Relaxed surfaces of KAs4Mn4Li2Rb (P4/nmm)

Miller indices refer to the conventional cell with roughly a = 4.3 Å, c = 28.5 Å. A slab's termination, or an adsorbate's site, needn't be the most stable one. Unless it was free, the lattice is the bulk crystal's, which may come from another functional.

A (001) slab (8 As, 2 K, 4 Li, 8 Mn and 2 Rb atoms), relaxed in r2SCAN with the first 16 atoms held:
24
Lattice="4.2958 0 0 0 4.2958 0 0 0 41.8905" pbc="T T F"
As 3.222 3.222 12.363
Li 3.222 1.074 13.957
Li 1.074 3.222 13.957
As 1.074 1.074 15.552
Mn 3.222 1.074 16.985
Mn 1.074 3.222 16.985
As 3.222 3.222 18.439
K 1.074 1.074 19.777
K 3.222 3.222 22.113
As 1.074 1.074 23.452
Mn 3.222 1.074 24.906
Mn 1.074 3.222 24.906
As 3.222 3.222 26.338
Li 3.222 1.074 27.933
Li 1.074 3.222 27.933
As 1.074 1.074 29.528
Rb 3.222 3.222 7.918
As 1.074 1.074 9.496
Mn 3.222 1.074 10.93
Mn 1.074 3.222 10.93
Mn 3.222 1.074 30.96
Mn 1.074 3.222 30.96
As 3.222 3.222 32.394
Rb 1.074 1.074 33.973

A (102) slab (24 As, 6 K, 12 Li, 24 Mn and 6 Rb atoms, net moment 0.5 μB), relaxed in r2SCAN with the first 24 atoms held:
72
Lattice="4.2958 0 0 0 29.7904 0 0 0 27.5584" pbc="T T F"
Li 1.074 4.523 12.063
Li 1.074 19.693 12.146
K 1.074 28.121 12.441
As 3.222 6.05 12.523
Rb 1.074 13.321 12.47
As 3.222 21.219 12.606
Mn 1.074 7.423 12.937
Mn 1.074 22.591 13.019
Mn 3.222 1.005 13.247
Mn 3.222 16.173 13.329
As 1.074 2.376 13.66
As 1.074 17.546 13.743
Rb 3.222 10.275 13.796
K 3.222 25.265 13.824
Li 3.222 3.903 14.12
Li 3.222 19.073 14.203
As 3.222 28.783 14.884
Mn 3.222 6.803 14.993
As 3.222 14.169 14.969
Mn 3.222 21.972 15.076
Mn 1.074 0.385 15.303
As 1.074 8.188 15.411
Mn 1.074 15.554 15.386
As 1.074 23.364 15.495
Li 1.074 5.642 7.932
K 1.074 0.526 8.038
Rb 1.074 15.472 8.008
Li 1.074 20.88 8.041
As 3.222 7.239 8.358
As 3.222 22.476 8.46
Rb 3.222 10.969 8.77
K 3.222 26.222 9.231
Mn 1.074 8.029 9.261
Mn 1.074 23.323 9.3
As 1.074 3.606 9.529
As 1.074 18.82 9.597
Li 3.222 5.313 10.041
Mn 3.222 17.725 10.025
Mn 3.222 2.557 10.074
Li 3.222 20.495 10.117
As 3.222 0.166 10.713
As 3.222 15.39 10.814
Mn 3.222 8.063 10.928
Mn 3.222 23.237 11.012
Mn 1.074 1.542 11.272
As 1.074 9.491 11.253
Mn 1.074 16.754 11.33
As 1.074 24.683 11.369
Li 1.074 3.393 16.202
Li 1.074 18.522 16.272
As 3.222 4.864 16.657
As 3.222 20.01 16.722
Rb 1.074 11.693 16.845
K 1.074 26.483 16.886
Mn 1.074 6.318 17.072
Mn 1.074 21.465 17.141
Mn 3.222 29.59 17.337
Mn 3.222 14.92 17.43
As 1.074 1.233 17.705
As 1.074 16.357 17.809
Li 3.222 2.678 18.083
Li 3.222 17.804 18.157
Mn 3.222 6.133 18.89
Mn 3.222 21.223 18.968
As 3.222 27.761 19.147
As 3.222 13.044 19.208
Mn 1.074 29.012 19.216
Mn 1.074 14.303 19.277
As 1.074 7.177 19.476
As 1.074 22.261 19.568
K 3.222 24.619 20.312
Rb 3.222 9.681 20.399

A (102) slab (24 As, 6 K, 12 Li, 24 Mn and 6 Rb atoms, net moment 0.1 μB), relaxed in r2SCAN with the first 24 atoms held:
72
Lattice="4.2958 0 0 0 29.7904 0 0 0 27.5584" pbc="T T F"
Li 1.074 4.523 12.063
Li 1.074 19.693 12.146
K 1.074 28.121 12.441
As 3.222 6.05 12.523
Rb 1.074 13.321 12.47
As 3.222 21.219 12.606
Mn 1.074 7.423 12.937
Mn 1.074 22.591 13.019
Mn 3.222 1.005 13.247
Mn 3.222 16.173 13.329
As 1.074 2.376 13.66
As 1.074 17.546 13.743
Rb 3.222 10.275 13.796
K 3.222 25.265 13.824
Li 3.222 3.903 14.12
Li 3.222 19.073 14.203
As 3.222 28.783 14.884
Mn 3.222 6.803 14.993
As 3.222 14.169 14.969
Mn 3.222 21.972 15.076
Mn 1.074 0.385 15.303
As 1.074 8.188 15.411
Mn 1.074 15.554 15.386
As 1.074 23.364 15.495
Li 1.074 5.639 7.924
K 1.074 0.431 8.045
Rb 1.074 15.516 8.003
Li 1.074 20.889 8.046
As 3.222 7.239 8.357
As 3.222 22.478 8.461
Rb 3.222 10.962 8.784
K 3.222 26.234 9.214
Mn 1.074 8.021 9.263
Mn 1.074 23.346 9.284
As 1.074 3.607 9.519
As 1.074 18.821 9.595
Mn 3.222 2.522 9.973
Li 3.222 5.299 10.038
Mn 3.222 17.736 10.051
Li 3.222 20.501 10.116
As 3.222 0.166 10.724
As 3.222 15.388 10.807
Mn 3.222 8.059 10.93
Mn 3.222 23.24 11.008
Mn 1.074 1.553 11.257
As 1.074 9.491 11.252
Mn 1.074 16.75 11.333
As 1.074 24.68 11.37
Li 1.074 3.383 16.195
Li 1.074 18.516 16.273
As 3.222 4.871 16.666
As 3.222 20.009 16.722
Rb 1.074 11.678 16.876
K 1.074 26.506 16.881
Mn 1.074 6.287 17.043
Mn 1.074 21.439 17.117
Mn 3.222 29.609 17.34
Mn 3.222 14.937 17.433
As 1.074 1.247 17.704
As 1.074 16.369 17.806
Li 3.222 2.685 18.106
Li 3.222 17.812 18.179
Mn 3.222 6.344 18.795
Mn 3.222 21.353 18.907
As 3.222 27.787 19.134
As 3.222 13.077 19.206
Mn 1.074 29.01 19.203
Mn 1.074 14.307 19.268
As 1.074 7.333 19.394
As 1.074 22.342 19.514
K 3.222 24.697 20.326
Rb 3.222 9.789 20.466

A (101) slab (24 As, 6 K, 12 Li, 24 Mn and 6 Rb atoms), relaxed in r2SCAN with the first 26 atoms held:
72
Lattice="4.2958 0 0 0 28.8463 0 0 0 28.601" pbc="T T F"
Li 3.222 5.47 12.155
Li 1.074 20.177 12.198
As 3.222 21.754 12.435
Mn 3.222 8.465 12.606
Mn 1.074 23.171 12.649
As 1.074 9.896 12.822
K 3.222 25.932 13.065
Rb 1.074 13.917 13.427
As 3.222 0.719 13.612
Mn 1.074 2.157 13.828
Mn 3.222 16.862 13.871
As 1.074 18.28 14.084
Li 1.074 5.151 14.279
Li 3.222 19.857 14.322
As 3.222 6.728 14.517
Mn 1.074 8.146 14.73
Mn 3.222 22.851 14.773
As 1.074 24.289 14.989
Rb 3.222 11.091 15.174
K 1.074 27.922 15.536
As 3.222 15.112 15.779
Mn 3.222 1.837 15.952
Mn 1.074 16.542 15.995
As 1.074 3.254 16.166
Li 3.222 4.831 16.403
Li 1.074 19.537 16.446
Li 1.074 20.763 7.996
As 3.222 22.38 8.186
K 3.222 26.691 8.549
Mn 3.222 9.479 8.664
As 1.074 10.748 8.693
Rb 1.074 14.466 8.769
Mn 1.074 23.442 8.771
As 3.222 1.172 9.439
Mn 1.074 2.381 9.751
As 1.074 18.914 9.813
Mn 3.222 17.732 10.065
Li 3.222 20.601 10.089
Li 1.074 5.969 10.182
As 3.222 7.436 10.261
Mn 1.074 8.886 10.448
Mn 3.222 23.529 10.533
As 1.074 24.993 10.713
Rb 3.222 11.877 11.055
K 1.074 28.413 11.366
As 3.222 15.684 11.452
Mn 3.222 2.44 11.656
Mn 1.074 17.135 11.744
As 1.074 3.877 11.875
As 3.222 21.131 16.726
Mn 3.222 7.873 16.857
Mn 1.074 22.568 16.945
As 1.074 9.324 17.149
K 3.222 25.442 17.235
Rb 1.074 13.131 17.546
As 3.222 0.015 17.888
Mn 1.074 1.478 18.068
Mn 3.222 16.122 18.153
As 1.074 17.571 18.34
Li 3.222 19.039 18.419
Li 1.074 4.407 18.512
Mn 1.074 7.276 18.536
As 3.222 6.094 18.788
Mn 3.222 22.627 18.85
As 1.074 23.836 19.162
Mn 3.222 1.566 19.83
Rb 3.222 10.542 19.832
As 3.222 14.259 19.908
Mn 1.074 15.529 19.937
K 1.074 27.163 20.052
As 1.074 2.628 20.415
Li 3.222 4.245 20.605

A (103) slab (24 As, 6 K, 12 Li, 24 Mn and 6 Rb atoms), relaxed in r2SCAN with the first 28 atoms held:
72
Lattice="4.2958 0 0 0 31.3008 0 0 0 27.5379" pbc="T T F"
Li 3.222 0.62 11.753
As 1.074 21.5 11.758
Li 1.074 16.531 11.871
As 3.222 26.952 11.865
Rb 3.222 6.979 12.269
As 3.222 17.985 12.527
Mn 1.074 28.277 12.463
Mn 3.222 12.887 12.581
Mn 3.222 3.38 13
Mn 1.074 19.29 13.117
As 1.074 14.194 13.171
K 1.074 24.848 13.271
As 1.074 4.698 13.595
Li 1.074 31.036 13.71
Li 3.222 15.647 13.828
As 3.222 10.684 13.943
K 3.222 21.835 14.267
As 3.222 1.189 14.367
Mn 3.222 27.393 14.421
Mn 1.074 12.003 14.538
Mn 1.074 2.495 14.957
As 1.074 28.699 15.011
Mn 3.222 18.406 15.074
Rb 1.074 8.404 15.269
As 1.074 19.731 15.673
Li 3.222 30.152 15.667
Li 1.074 14.763 15.785
As 3.222 25.183 15.78
Li 1.074 18.054 7.955
As 3.222 28.877 8.025
Rb 3.222 8.866 8.089
As 3.222 19.655 8.598
Mn 1.074 29.88 8.681
Mn 3.222 14.62 9.093
K 1.074 26.696 9.137
Mn 3.222 5.251 9.316
As 1.074 15.877 9.288
As 1.074 6.548 9.541
Mn 1.074 20.348 9.541
K 3.222 23.18 9.849
Li 3.222 17.381 9.947
Li 1.074 1.578 9.992
As 3.222 12.322 10.031
As 3.222 3.004 10.441
Mn 3.222 29.218 10.526
Mn 1.074 13.64 10.61
Mn 1.074 4.335 11.027
Mn 3.222 20.124 11.194
As 1.074 30.519 11.16
Rb 1.074 10.113 11.339
Rb 3.222 5.269 16.199
Mn 1.074 26.559 16.344
As 3.222 16.164 16.378
Mn 3.222 11.047 16.511
Mn 3.222 1.743 16.928
Mn 1.074 17.465 17.012
As 1.074 12.379 17.097
As 1.074 3.061 17.507
Li 3.222 13.805 17.546
Li 1.074 29.303 17.591
K 1.074 23.503 17.689
As 3.222 8.834 17.997
Mn 3.222 26.335 17.997
Mn 1.074 10.132 18.222
As 3.222 30.806 18.25
Mn 1.074 0.763 18.445
K 3.222 19.987 18.401
Mn 3.222 16.803 18.857
As 1.074 27.028 18.939
Rb 1.074 6.517 19.449
As 1.074 17.806 19.513
Li 3.222 28.629 19.583

A (100) slab (24 As, 6 K, 12 Li, 24 Mn and 6 Rb atoms), relaxed in r2SCAN with the first 24 atoms held:
72
Lattice="4.2958 0 0 0 28.5246 0 0 0 26.6395" pbc="T T F"
As 1.074 2.506 12.246
Mn 3.222 3.96 12.246
Li 3.222 6.988 12.246
As 1.074 8.583 12.246
Mn 3.222 10.017 12.246
Rb 1.074 12.995 12.246
As 1.074 17.062 12.246
Mn 3.222 18.508 12.246
Li 3.222 21.537 12.246
As 1.074 23.131 12.246
Mn 3.222 24.564 12.246
K 1.074 27.357 12.246
K 3.222 1.168 14.394
Mn 1.074 3.96 14.394
As 3.222 5.393 14.394
Li 1.074 6.988 14.394
Mn 1.074 10.017 14.394
As 3.222 11.463 14.394
Rb 3.222 15.529 14.394
Mn 1.074 18.508 14.394
As 3.222 19.942 14.394
Li 1.074 21.537 14.394
Mn 1.074 24.564 14.394
As 3.222 26.018 14.394
Rb 1.074 12.957 7.545
K 1.074 27.362 7.667
As 1.074 2.286 8.047
Li 3.222 6.926 7.998
As 1.074 8.55 7.978
As 1.074 16.777 8.029
Li 3.222 21.457 7.991
As 1.074 23.081 7.983
Mn 3.222 3.515 8.184
Mn 3.222 18.006 8.189
Mn 3.222 9.683 8.383
Mn 3.222 24.214 8.39
Mn 1.074 3.878 10.047
As 3.222 5.329 10.049
As 3.222 11.532 10.047
Mn 1.074 18.388 10.028
As 3.222 19.846 10.033
Li 1.074 6.95 10.111
Mn 1.074 10.049 10.102
Li 1.074 21.475 10.107
Mn 1.074 24.577 10.103
As 3.222 26.058 10.064
K 3.222 0.996 10.21
Rb 3.222 15.31 10.208
Rb 1.074 13.215 16.432
K 1.074 27.529 16.43
Mn 3.222 3.948 16.537
Li 3.222 7.049 16.532
Mn 3.222 18.476 16.538
Li 3.222 21.574 16.529
As 1.074 2.466 16.575
As 1.074 8.679 16.607
Mn 3.222 10.137 16.612
As 1.074 16.992 16.592
As 1.074 23.196 16.59
Mn 3.222 24.647 16.593
Mn 1.074 4.311 18.249
Mn 1.074 18.841 18.256
Mn 1.074 10.519 18.45
Mn 1.074 25.009 18.456
Li 1.074 7.068 18.648
As 3.222 11.748 18.61
Li 1.074 21.598 18.642
As 3.222 26.238 18.593
As 3.222 5.444 18.656
As 3.222 19.974 18.662
K 3.222 1.163 18.973
Rb 3.222 15.568 19.095

A (101) slab (24 As, 6 K, 12 Li, 24 Mn and 6 Rb atoms, net moment 1 μB), relaxed in r2SCAN with the first 26 atoms held:
72
Lattice="4.2958 0 0 0 28.8463 0 0 0 28.2811" pbc="T T F"
Rb 3.222 12.371 11.835
K 1.074 0.355 12.198
As 3.222 16.392 12.441
Mn 3.222 3.117 12.614
Mn 1.074 17.822 12.656
As 1.074 4.533 12.827
Li 3.222 6.11 13.065
Li 1.074 20.817 13.107
As 3.222 22.394 13.345
Mn 3.222 9.105 13.516
Mn 1.074 23.81 13.558
As 1.074 10.535 13.731
K 3.222 26.572 13.974
Rb 1.074 14.557 14.337
As 3.222 1.359 14.521
Mn 1.074 2.797 14.738
Mn 3.222 17.502 14.78
As 1.074 18.92 14.994
Li 1.074 5.79 15.189
Li 3.222 20.497 15.231
As 3.222 7.367 15.426
Mn 1.074 8.785 15.64
Mn 3.222 23.491 15.682
As 1.074 24.929 15.899
Rb 3.222 11.731 16.083
K 1.074 28.562 16.446
K 1.074 1.987 7.542
Rb 1.074 14.394 8.183
As 3.222 17.052 8.161
As 1.074 5.234 8.598
Mn 1.074 18.082 8.696
Li 3.222 6.914 8.811
Li 1.074 21.303 8.845
As 3.222 22.989 9.107
Mn 3.222 4.241 9.223
K 3.222 26.657 9.24
As 1.074 11.089 9.44
Mn 3.222 9.923 9.518
Mn 1.074 23.863 9.875
As 3.222 1.964 10.218
Mn 3.222 18.036 10.531
Mn 1.074 3.408 10.566
As 1.074 19.544 10.76
Li 1.074 6.434 10.953
Li 3.222 21.099 10.999
As 3.222 7.976 11.193
Mn 1.074 9.411 11.366
Mn 3.222 24.129 11.497
As 1.074 25.629 11.629
As 3.222 15.697 16.737
Mn 1.074 17.176 16.834
Mn 3.222 2.526 16.869
As 1.074 3.945 17.04
Li 3.222 5.489 17.296
Li 1.074 20.211 17.339
As 3.222 21.764 17.563
Mn 3.222 8.483 17.707
Mn 1.074 23.269 17.803
As 1.074 9.906 18.025
Mn 3.222 17.565 18.379
Mn 1.074 2.022 18.732
As 3.222 0.867 18.784
Mn 1.074 7.676 19.095
As 1.074 18.365 19.235
Li 1.074 5 19.439
Rb 1.074 14.768 19.415
Li 3.222 20.04 19.522
Mn 3.222 23.181 19.648
As 3.222 6.648 19.66
K 3.222 26.682 20.037
As 1.074 24.203 20.191
Rb 3.222 10.048 20.862

A (101) slab (24 As, 6 K, 12 Li, 24 Mn and 6 Rb atoms, net moment 0.5 μB), relaxed in r2SCAN with the first 26 atoms held:
72
Lattice="4.2958 0 0 0 28.8463 0 0 0 28.2811" pbc="T T F"
Rb 3.222 12.371 11.835
K 1.074 0.355 12.198
As 3.222 16.392 12.441
Mn 3.222 3.117 12.614
Mn 1.074 17.822 12.656
As 1.074 4.533 12.827
Li 3.222 6.11 13.065
Li 1.074 20.817 13.107
As 3.222 22.394 13.345
Mn 3.222 9.105 13.516
Mn 1.074 23.81 13.558
As 1.074 10.535 13.731
K 3.222 26.572 13.974
Rb 1.074 14.557 14.337
As 3.222 1.359 14.521
Mn 1.074 2.797 14.738
Mn 3.222 17.502 14.78
As 1.074 18.92 14.994
Li 1.074 5.79 15.189
Li 3.222 20.497 15.231
As 3.222 7.367 15.426
Mn 1.074 8.785 15.64
Mn 3.222 23.491 15.682
As 1.074 24.929 15.899
Rb 3.222 11.731 16.083
K 1.074 28.562 16.446
K 1.074 1.921 7.538
Rb 1.074 14.344 8.137
As 3.222 17.018 8.211
As 1.074 5.223 8.595
Mn 1.074 18.013 8.74
Li 3.222 6.891 8.815
Li 1.074 21.3 8.837
As 3.222 22.98 9.106
Mn 3.222 4.21 9.184
K 3.222 26.678 9.206
As 1.074 11.087 9.436
Mn 3.222 9.917 9.512
Mn 1.074 23.871 9.855
As 3.222 1.959 10.23
Mn 1.074 3.405 10.563
Mn 3.222 18.063 10.552
As 1.074 19.545 10.76
Li 1.074 6.426 10.951
Li 3.222 21.107 10.995
As 3.222 7.977 11.19
Mn 1.074 9.411 11.368
Mn 3.222 24.128 11.49
As 1.074 25.622 11.626
As 3.222 15.703 16.735
Mn 1.074 17.177 16.843
Mn 3.222 2.522 16.868
As 1.074 3.941 17.045
Li 3.222 5.494 17.296
Li 1.074 20.203 17.341
As 3.222 21.759 17.561
Mn 3.222 8.481 17.718
Mn 1.074 23.249 17.785
As 1.074 9.911 18.013
Mn 3.222 17.534 18.418
Mn 1.074 2.022 18.739
As 3.222 0.86 18.788
Mn 1.074 7.722 19.167
As 1.074 18.368 19.238
Li 1.074 5.026 19.427
Rb 1.074 14.736 19.432
Li 3.222 20.037 19.525
Mn 3.222 23.202 19.622
As 3.222 6.659 19.661
K 3.222 26.677 20.016
As 1.074 24.172 20.171
Rb 3.222 10.159 20.834

A (102) slab (24 As, 6 K, 12 Li, 24 Mn and 6 Rb atoms), relaxed in r2SCAN with the first 32 atoms held:
72
Lattice="4.2958 0 0 0 29.7904 0 0 0 28.8508" pbc="T T F"
As 3.222 0.232 12.063
As 3.222 15.408 12.148
Mn 3.222 8.042 12.173
Mn 3.222 23.211 12.255
Mn 1.074 1.624 12.483
As 1.074 9.427 12.59
Mn 1.074 16.793 12.565
As 1.074 24.603 12.674
Li 1.074 4.523 13.356
Li 1.074 19.693 13.438
K 1.074 28.121 13.734
As 3.222 6.05 13.816
Rb 1.074 13.321 13.763
As 3.222 21.219 13.898
Mn 1.074 7.423 14.229
Mn 1.074 22.591 14.312
Mn 3.222 1.005 14.539
Mn 3.222 16.173 14.622
As 1.074 2.376 14.952
As 1.074 17.546 15.035
Rb 3.222 10.275 15.088
K 3.222 25.265 15.117
Li 3.222 3.903 15.412
Li 3.222 19.073 15.495
As 3.222 28.783 16.177
Mn 3.222 6.803 16.286
As 3.222 14.169 16.261
Mn 3.222 21.972 16.368
Mn 1.074 0.385 16.596
As 1.074 8.188 16.703
Mn 1.074 15.554 16.678
As 1.074 23.364 16.788
As 3.222 1.59 8.009
As 3.222 16.796 8.078
Mn 1.074 2.636 8.532
Mn 1.074 17.814 8.633
Li 1.074 5.619 9.173
Li 1.074 20.831 9.285
Rb 1.074 14.556 9.411
K 1.074 29.362 9.407
As 3.222 7.225 9.662
As 3.222 22.446 9.758
Rb 3.222 10.788 10.112
Mn 3.222 2.285 10.437
Mn 3.222 17.452 10.526
Mn 1.074 7.934 10.594
Mn 1.074 23.25 10.586
K 3.222 26.088 10.596
As 1.074 3.65 10.891
As 1.074 18.833 10.979
Li 3.222 5.146 11.324
Li 3.222 20.324 11.4
Li 1.074 3.272 17.451
Li 1.074 18.449 17.527
As 3.222 4.763 17.872
As 3.222 19.946 17.96
Mn 3.222 0.345 18.265
Mn 1.074 6.144 18.325
Mn 3.222 15.662 18.257
K 1.074 27.298 18.254
Mn 1.074 21.311 18.414
Rb 1.074 12.808 18.739
As 1.074 1.15 19.093
As 1.074 16.371 19.189
Rb 3.222 9.04 19.44
K 3.222 24.024 19.443
Li 3.222 2.765 19.566
Li 3.222 17.977 19.678
Mn 3.222 5.782 20.218
Mn 3.222 20.96 20.319
As 1.074 6.799 20.773
As 1.074 22.006 20.842
